Relaxed surfaces of Sr3Cu20Sb11 (F-43m)

Miller indices refer to the conventional cell with roughly a = 17.2 Å. A slab's termination, or an adsorbate's site, needn't be the most stable one. Unless it was free, the lattice is the bulk crystal's, which may come from another functional.

A (100) slab (40 Cu, 22 Sb and 6 Sr atoms), relaxed in r2SCAN with the first 31 atoms held:
68
Lattice="12.1114 0 0 0 12.1114 0 0 0 22.9806" pbc="T T F"
Sb 6.056 3.419 10.446
Sb 6.056 8.693 10.446
Sb 3.378 6.056 10.475
Sb 8.733 6.056 10.475
Cu 4.626 1.288 10.942
Cu 7.485 1.288 10.942
Cu 1.274 4.572 10.913
Cu 10.837 4.572 10.913
Cu 1.274 7.539 10.913
Cu 10.837 7.539 10.913
Cu 4.626 10.823 10.942
Cu 7.485 10.823 10.942
Sb 1.947 1.907 11.306
Sb 10.165 1.907 11.306
Sb 1.947 10.204 11.306
Sb 10.165 10.204 11.306
Cu 3.75 3.73 11.856
Cu 8.361 3.73 11.856
Cu 3.75 8.381 11.856
Cu 8.361 8.381 11.856
Sr 6.056 6.056 12.537
Cu 0 3.297 12.715
Cu 0 8.814 12.715
Cu 3.338 0 12.763
Cu 8.773 0 12.763
Sb 6.056 0 12.863
Sb 0 6.056 12.863
Cu 6.056 2.717 12.963
Cu 2.758 6.056 13.011
Cu 9.353 6.056 13.011
Cu 6.056 9.394 12.963
Sb 4.072 0 7.858
Sb 8.039 0 7.858
Sr 3.24 3.147 8.539
Sr 8.871 3.147 8.539
Sb 0 3.833 8.477
Sb 0 8.279 8.477
Sr 3.24 8.964 8.539
Sr 8.871 8.964 8.539
Cu 6.056 1.267 8.919
Cu 1.243 6.056 8.949
Cu 10.869 6.056 8.949
Cu 6.056 10.844 8.919
Cu 2.28 0 9.645
Cu 9.831 0 9.645
Cu 0 1.301 9.639
Cu 0 10.811 9.639
Sr 0 0 13.251
Cu 2.199 2.189 13.964
Cu 9.912 2.189 13.964
Cu 2.199 9.922 13.964
Cu 9.912 9.922 13.964
Cu 1.432 4.566 14.438
Cu 10.679 4.566 14.438
Cu 1.432 7.545 14.438
Cu 10.679 7.545 14.438
Cu 4.599 1.453 14.459
Cu 7.512 1.453 14.459
Sb 4.024 4.03 14.507
Sb 8.087 4.03 14.507
Sb 4.024 8.082 14.507
Sb 8.087 8.082 14.507
Cu 4.599 10.658 14.459
Cu 7.512 10.658 14.459
Sb 2.685 0 15.429
Sb 9.426 0 15.429
Sb 0 2.661 15.436
Sb 0 9.45 15.436

A (100) slab (40 Cu, 22 Sb and 6 Sr atoms), relaxed in r2SCAN with the first 36 atoms held:
68
Lattice="12.1114 0 0 0 12.1114 0 0 0 22.9806" pbc="T T F"
Sb 2.685 0 6.301
Sb 9.426 0 6.301
Sb 0 2.661 6.294
Sb 0 9.45 6.294
Sb 4.024 4.03 7.223
Sb 8.087 4.03 7.223
Sb 4.024 8.082 7.223
Sb 8.087 8.082 7.223
Cu 4.599 1.453 7.271
Cu 7.512 1.453 7.271
Cu 1.432 4.566 7.293
Cu 10.679 4.566 7.293
Cu 1.432 7.545 7.293
Cu 10.679 7.545 7.293
Cu 4.599 10.658 7.271
Cu 7.512 10.658 7.271
Cu 2.199 2.189 7.767
Cu 9.912 2.189 7.767
Cu 2.199 9.922 7.767
Cu 9.912 9.922 7.767
Sr 0 0 8.48
Cu 2.758 6.056 8.719
Cu 9.353 6.056 8.719
Cu 6.056 2.717 8.767
Cu 6.056 9.394 8.767
Sb 6.056 0 8.867
Sb 0 6.056 8.867
Cu 3.338 0 8.968
Cu 8.773 0 8.968
Cu 0 3.297 9.015
Cu 0 8.814 9.015
Sr 6.056 6.056 9.193
Cu 3.75 3.73 9.875
Cu 8.361 3.73 9.875
Cu 3.75 8.381 9.875
Cu 8.361 8.381 9.875
Sb 1.916 2.01 10.34
Sb 10.195 2.01 10.34
Sb 1.916 10.102 10.34
Sb 10.195 10.102 10.34
Cu 1.285 4.551 10.804
Cu 10.826 4.551 10.804
Cu 1.285 7.561 10.804
Cu 10.826 7.561 10.804
Cu 4.468 1.253 10.859
Cu 7.644 1.253 10.859
Cu 4.468 10.858 10.859
Cu 7.644 10.858 10.859
Sb 6.056 3.365 11.362
Sb 3.423 6.056 11.358
Sb 8.688 6.056 11.358
Sb 6.056 8.747 11.362
Cu 2.262 0 11.873
Cu 9.849 0 11.873
Cu 0 1.3 12.009
Cu 0 10.811 12.009
Cu 6.056 1.236 12.783
Cu 1.234 6.056 12.761
Cu 10.878 6.056 12.761
Cu 6.056 10.876 12.783
Sr 3.211 3.153 13.191
Sr 8.901 3.153 13.191
Sr 3.211 8.958 13.191
Sr 8.901 8.958 13.191
Sb 0 3.829 13.25
Sb 0 8.282 13.25
Sb 4.002 0 13.74
Sb 8.11 0 13.74

A (100) slab with H2O added as an adsorbate (40 Cu, 2 H, 1 O, 22 Sb and 6 Sr atoms), relaxed in r2SCAN with the first 36 atoms held:
71
Lattice="12.1114 0 0 0 12.1114 0 0 0 22.9806" pbc="T T F"
Sb 2.685 0 6.301
Sb 9.426 0 6.301
Sb 0 2.661 6.294
Sb 0 9.45 6.294
Sb 4.024 4.03 7.223
Sb 8.087 4.03 7.223
Sb 4.024 8.082 7.223
Sb 8.087 8.082 7.223
Cu 4.599 1.453 7.271
Cu 7.512 1.453 7.271
Cu 1.432 4.566 7.293
Cu 10.679 4.566 7.293
Cu 1.432 7.545 7.293
Cu 10.679 7.545 7.293
Cu 4.599 10.658 7.271
Cu 7.512 10.658 7.271
Cu 2.199 2.189 7.767
Cu 9.912 2.189 7.767
Cu 2.199 9.922 7.767
Cu 9.912 9.922 7.767
Sr 0 0 8.48
Cu 2.758 6.056 8.719
Cu 9.353 6.056 8.719
Cu 6.056 2.717 8.767
Cu 6.056 9.394 8.767
Sb 6.056 0 8.867
Sb 0 6.056 8.867
Cu 3.338 0 8.968
Cu 8.773 0 8.968
Cu 0 3.297 9.015
Cu 0 8.814 9.015
Sr 6.056 6.056 9.193
Cu 3.75 3.73 9.875
Cu 8.361 3.73 9.875
Cu 3.75 8.381 9.875
Cu 8.361 8.381 9.875
Sb 1.917 2.008 10.34
Sb 10.194 2.009 10.339
Sb 1.918 10.1 10.348
Sb 10.195 10.103 10.339
Cu 1.283 4.549 10.801
Cu 10.825 4.552 10.802
Cu 1.288 7.564 10.804
Cu 10.823 7.558 10.803
Cu 4.472 1.252 10.859
Cu 7.64 1.255 10.855
Cu 4.459 10.853 10.861
Cu 7.643 10.86 10.857
Sb 6.056 3.37 11.359
Sb 3.419 6.055 11.353
Sb 8.684 6.054 11.356
Sb 6.056 8.754 11.36
Cu 2.258 0.001 11.88
Cu 9.843 0.001 11.874
Cu 12.109 1.308 12.013
Cu 12.108 10.821 12.007
Cu 6.065 1.252 12.79
Cu 1.221 6.056 12.753
Cu 10.865 6.051 12.766
Cu 6.053 10.891 12.777
Sr 3.211 3.172 13.185
Sr 8.9 3.153 13.189
Sb 12.093 8.285 13.235
Sr 3.242 8.92 13.249
Sr 8.886 8.958 13.186
Sb 12.108 3.83 13.257
Sb 4.006 0.03 13.738
Sb 8.111 0.001 13.749
O 2.635 9.331 15.717
H 1.672 9.246 15.75
H 2.82 10.28 15.797

A (100) slab with H2O added as an adsorbate (40 Cu, 2 H, 1 O, 22 Sb and 6 Sr atoms), relaxed in r2SCAN with the first 32 atoms held:
71
Lattice="12.1114 0 0 0 12.1114 0 0 0 22.9806" pbc="T T F"
Sb 4.072 0 6.608
Sb 8.039 0 6.608
Sb 0 3.833 7.227
Sb 0 8.279 7.227
Sr 3.24 3.147 7.289
Sr 8.871 3.147 7.289
Sr 3.24 8.964 7.289
Sr 8.871 8.964 7.289
Cu 6.056 1.267 7.669
Cu 1.243 6.056 7.699
Cu 10.869 6.056 7.699
Cu 6.056 10.844 7.669
Cu 2.28 0 8.395
Cu 9.831 0 8.395
Cu 0 1.301 8.389
Cu 0 10.811 8.389
Sb 6.056 3.419 9.196
Sb 3.378 6.056 9.225
Sb 8.733 6.056 9.225
Sb 6.056 8.693 9.196
Cu 4.626 1.288 9.692
Cu 7.485 1.288 9.692
Cu 1.274 4.572 9.663
Cu 10.837 4.572 9.663
Cu 1.274 7.539 9.663
Cu 10.837 7.539 9.663
Cu 4.626 10.823 9.692
Cu 7.485 10.823 9.692
Sb 1.947 1.907 10.056
Sb 10.165 1.907 10.056
Sb 1.947 10.204 10.056
Sb 10.165 10.204 10.056
Cu 3.76 3.762 10.717
Cu 8.39 3.77 10.698
Cu 3.743 8.348 10.71
Cu 8.552 8.251 10.708
Cu 3.17 0.04 11.392
Sr 6.044 6.126 11.399
Cu 12.106 3.127 11.485
Sb 12.076 6.042 11.471
Cu 12.085 8.983 11.481
Cu 8.882 12.066 11.53
Sb 6.077 12.082 11.59
Cu 6.51 9.322 11.661
Cu 6.137 3.059 11.777
Cu 9.219 5.992 11.804
Cu 2.835 6.065 11.764
Sr 0.005 0.001 12.034
Cu 4.392 10.261 12.392
Cu 9.921 2.211 12.696
Cu 4.549 1.614 12.841
Cu 2.152 2.182 12.771
Cu 2.04 9.881 12.786
Cu 9.837 9.967 12.756
Cu 10.664 7.56 13.044
Cu 7.54 1.495 13.068
Cu 1.377 4.578 13.088
Cu 10.722 4.561 13.119
Cu 1.269 7.475 13.15
Sb 3.966 4.105 13.354
Sb 8.109 4.054 13.372
Sb 3.817 7.949 13.391
Sb 8.12 8.059 13.357
Cu 7.483 10.747 13.418
Sb 2.901 12.036 14.016
Sb 9.48 0.09 14.196
Sb 0.004 2.672 14.215
Sb 12.023 9.421 14.222
H 5.514 11.244 15.107
H 5.876 9.763 15.237
O 6.273 10.643 15.188

A (100) slab with NH3 added as an adsorbate (40 Cu, 3 H, 1 N, 22 Sb and 6 Sr atoms), relaxed in r2SCAN with the first 36 atoms held:
72
Lattice="12.1114 0 0 0 12.1114 0 0 0 22.9806" pbc="T T F"
Sb 2.685 0 6.301
Sb 9.426 0 6.301
Sb 0 2.661 6.294
Sb 0 9.45 6.294
Sb 4.024 4.03 7.223
Sb 8.087 4.03 7.223
Sb 4.024 8.082 7.223
Sb 8.087 8.082 7.223
Cu 4.599 1.453 7.271
Cu 7.512 1.453 7.271
Cu 1.432 4.566 7.293
Cu 10.679 4.566 7.293
Cu 1.432 7.545 7.293
Cu 10.679 7.545 7.293
Cu 4.599 10.658 7.271
Cu 7.512 10.658 7.271
Cu 2.199 2.189 7.767
Cu 9.912 2.189 7.767
Cu 2.199 9.922 7.767
Cu 9.912 9.922 7.767
Sr 0 0 8.48
Cu 2.758 6.056 8.719
Cu 9.353 6.056 8.719
Cu 6.056 2.717 8.767
Cu 6.056 9.394 8.767
Sb 6.056 0 8.867
Sb 0 6.056 8.867
Cu 3.338 0 8.968
Cu 8.773 0 8.968
Cu 0 3.297 9.015
Cu 0 8.814 9.015
Sr 6.056 6.056 9.193
Cu 3.75 3.73 9.875
Cu 8.361 3.73 9.875
Cu 3.75 8.381 9.875
Cu 8.361 8.381 9.875
Sb 1.848 2.04 10.379
Sb 10.268 2.037 10.387
Sb 1.929 10.132 10.371
Sb 10.182 10.133 10.372
Cu 1.431 7.44 10.588
Cu 10.681 7.44 10.587
Cu 4.561 1.323 10.736
Cu 7.546 1.329 10.725
Cu 1.306 4.615 10.803
Cu 10.804 4.613 10.805
Cu 7.52 10.843 10.803
Cu 4.583 10.85 10.821
Sb 6.054 3.389 11.392
Sb 3.472 6.046 11.388
Sb 8.639 6.047 11.388
Sb 6.054 8.711 11.381
Cu 2.582 0.053 11.725
Cu 9.502 0.05 11.722
Cu 0.001 9.066 11.776
Cu 0.026 1.229 12.128
Cu 6.061 1.178 12.757
Cu 1.245 6.159 12.752
Cu 10.865 6.161 12.752
Cu 6.064 10.82 12.86
Sb 12.11 3.871 13.112
Sr 3.233 3.129 13.188
Sr 8.873 3.132 13.187
Sr 3.117 8.937 13.203
Sr 8.994 8.942 13.202
H 12.1 11.174 13.487
N 12.097 0.045 13.772
Sb 4.014 12.08 13.809
Sb 8.104 12.084 13.829
Sb 0.001 7.978 14.072
H 11.257 0.181 14.33
H 0.804 0.176 14.362

A (100) slab with NH3 added as an adsorbate (40 Cu, 3 H, 1 N, 22 Sb and 6 Sr atoms), relaxed in r2SCAN with the first 32 atoms held:
72
Lattice="12.1114 0 0 0 12.1114 0 0 0 22.9806" pbc="T T F"
Sb 4.072 0 6.608
Sb 8.039 0 6.608
Sb 0 3.833 7.227
Sb 0 8.279 7.227
Sr 3.24 3.147 7.289
Sr 8.871 3.147 7.289
Sr 3.24 8.964 7.289
Sr 8.871 8.964 7.289
Cu 6.056 1.267 7.669
Cu 1.243 6.056 7.699
Cu 10.869 6.056 7.699
Cu 6.056 10.844 7.669
Cu 2.28 0 8.395
Cu 9.831 0 8.395
Cu 0 1.301 8.389
Cu 0 10.811 8.389
Sb 6.056 3.419 9.196
Sb 3.378 6.056 9.225
Sb 8.733 6.056 9.225
Sb 6.056 8.693 9.196
Cu 4.626 1.288 9.692
Cu 7.485 1.288 9.692
Cu 1.274 4.572 9.663
Cu 10.837 4.572 9.663
Cu 1.274 7.539 9.663
Cu 10.837 7.539 9.663
Cu 4.626 10.823 9.692
Cu 7.485 10.823 9.692
Sb 1.947 1.907 10.056
Sb 10.165 1.907 10.056
Sb 1.947 10.204 10.056
Sb 10.165 10.204 10.056
Cu 3.761 3.764 10.715
Cu 8.386 3.767 10.7
Cu 8.57 8.244 10.714
Cu 3.73 8.341 10.702
Cu 3.169 0.037 11.389
Sr 6.043 6.136 11.398
Cu 12.107 3.13 11.484
Sb 12.079 6.042 11.471
Cu 12.084 8.983 11.481
Cu 8.862 12.043 11.541
Sb 6.079 12.08 11.597
Cu 6.556 9.349 11.661
Cu 6.13 3.074 11.78
Cu 9.226 5.985 11.801
Cu 2.831 6.065 11.764
Sr 0.002 0.002 12.02
Cu 4.4 10.247 12.369
Cu 9.928 2.219 12.69
Cu 4.539 1.618 12.825
Cu 2.145 2.182 12.769
Cu 2.045 9.886 12.781
Cu 9.817 9.963 12.76
Cu 7.551 1.511 13.046
Cu 10.67 7.56 13.045
Cu 1.377 4.579 13.093
Cu 10.729 4.565 13.125
Cu 1.267 7.479 13.152
Sb 3.964 4.107 13.354
Sb 8.112 4.064 13.372
Sb 3.812 7.949 13.39
Sb 8.128 8.038 13.355
Cu 7.448 10.752 13.494
Sb 2.895 12.038 14.009
Sb 9.499 0.097 14.18
Sb 0.005 2.669 14.218
Sb 12.025 9.428 14.217
N 6.365 10.642 15.249
H 5.863 9.76 15.3
H 5.667 11.38 15.311
H 6.96 10.706 16.069

A (100) slab (40 Cu, 22 Sb and 6 Sr atoms), relaxed in r2SCAN with the first 36 atoms held:
68
Lattice="12.1114 0 0 0 12.1114 0 0 0 22.9806" pbc="T T F"
Sb 2.685 0 6.301
Sb 9.426 0 6.301
Sb 0 2.661 6.294
Sb 0 9.45 6.294
Sb 4.024 4.03 7.223
Sb 8.087 4.03 7.223
Sb 4.024 8.082 7.223
Sb 8.087 8.082 7.223
Cu 4.599 1.453 7.271
Cu 7.512 1.453 7.271
Cu 1.432 4.566 7.293
Cu 10.679 4.566 7.293
Cu 1.432 7.545 7.293
Cu 10.679 7.545 7.293
Cu 4.599 10.658 7.271
Cu 7.512 10.658 7.271
Cu 2.199 2.189 7.767
Cu 9.912 2.189 7.767
Cu 2.199 9.922 7.767
Cu 9.912 9.922 7.767
Sr 0 0 8.48
Cu 2.758 6.056 8.719
Cu 9.353 6.056 8.719
Cu 6.056 2.717 8.767
Cu 6.056 9.394 8.767
Sb 6.056 0 8.867
Sb 0 6.056 8.867
Cu 3.338 0 8.968
Cu 8.773 0 8.968
Cu 0 3.297 9.015
Cu 0 8.814 9.015
Sr 6.056 6.056 9.193
Cu 3.75 3.73 9.875
Cu 8.361 3.73 9.875
Cu 3.75 8.381 9.875
Cu 8.361 8.381 9.875
Sb 1.974 1.968 10.348
Sb 10.138 1.969 10.347
Sb 10.143 10.144 10.35
Sb 1.969 10.145 10.35
Cu 4.646 1.33 10.734
Cu 7.466 1.33 10.734
Cu 1.348 4.656 10.721
Cu 10.763 4.656 10.721
Cu 1.361 7.457 10.694
Cu 10.752 7.457 10.695
Cu 4.646 10.776 10.73
Cu 7.465 10.777 10.731
Sb 6.056 3.441 11.408
Sb 3.454 6.056 11.399
Sb 8.657 6.057 11.4
Sb 6.056 8.669 11.412
Cu 2.77 0 11.728
Cu 9.343 0 11.726
Cu 0 2.793 11.71
Cu 0 9.285 11.725
Cu 6.055 1.258 12.811
Cu 1.258 6.077 12.792
Cu 10.853 6.076 12.792
Cu 6.055 10.859 12.808
Sr 3.122 3.135 13.219
Sr 8.99 3.136 13.219
Sr 3.119 8.988 13.222
Sr 8.992 8.989 13.221
Sb 4.067 0.006 13.879
Sb 8.044 0.006 13.877
Sb 0.002 4.089 13.863
Sb 12.11 8.037 13.909

A (100) slab (40 Cu, 22 Sb and 6 Sr atoms), relaxed in r2SCAN with the first 32 atoms held:
68
Lattice="12.1114 0 0 0 12.1114 0 0 0 22.9806" pbc="T T F"
Sb 4.072 0 6.608
Sb 8.039 0 6.608
Sb 0 3.833 7.227
Sb 0 8.279 7.227
Sr 3.24 3.147 7.289
Sr 8.871 3.147 7.289
Sr 3.24 8.964 7.289
Sr 8.871 8.964 7.289
Cu 6.056 1.267 7.669
Cu 1.243 6.056 7.699
Cu 10.869 6.056 7.699
Cu 6.056 10.844 7.669
Cu 2.28 0 8.395
Cu 9.831 0 8.395
Cu 0 1.301 8.389
Cu 0 10.811 8.389
Sb 6.056 3.419 9.196
Sb 3.378 6.056 9.225
Sb 8.733 6.056 9.225
Sb 6.056 8.693 9.196
Cu 4.626 1.288 9.692
Cu 7.485 1.288 9.692
Cu 1.274 4.572 9.663
Cu 10.837 4.572 9.663
Cu 1.274 7.539 9.663
Cu 10.837 7.539 9.663
Cu 4.626 10.823 9.692
Cu 7.485 10.823 9.692
Sb 1.947 1.907 10.056
Sb 10.165 1.907 10.056
Sb 1.947 10.204 10.056
Sb 10.165 10.204 10.056
Cu 3.727 3.771 10.699
Cu 8.384 3.77 10.7
Cu 3.727 8.341 10.7
Cu 8.384 8.341 10.7
Sr 6.056 6.056 11.353
Cu 3.184 0 11.468
Sb 6.055 0 11.536
Cu 8.927 0 11.467
Cu 0 3.13 11.48
Sb -0.001 6.056 11.485
Cu 0 8.982 11.48
Cu 6.054 2.965 11.765
Cu 2.902 6.056 11.783
Cu 9.21 6.056 11.783
Cu 6.054 9.147 11.766
Sr 0 0 12.047
Cu 2.184 2.191 12.739
Cu 9.927 2.191 12.738
Cu 2.184 9.921 12.739
Cu 9.927 9.921 12.739
Cu 4.576 1.49 13.033
Cu 7.535 1.491 13.03
Cu 4.576 10.622 13.032
Cu 7.536 10.62 13.029
Cu 1.417 4.572 13.064
Cu 10.694 4.573 13.066
Cu 1.417 7.54 13.064
Cu 10.695 7.539 13.066
Sb 4.007 4.048 13.345
Sb 8.103 4.049 13.345
Sb 4.007 8.064 13.345
Sb 8.104 8.063 13.345
Sb 2.739 0 14.152
Sb 9.37 0 14.15
Sb 0 2.702 14.194
Sb 0 9.409 14.194
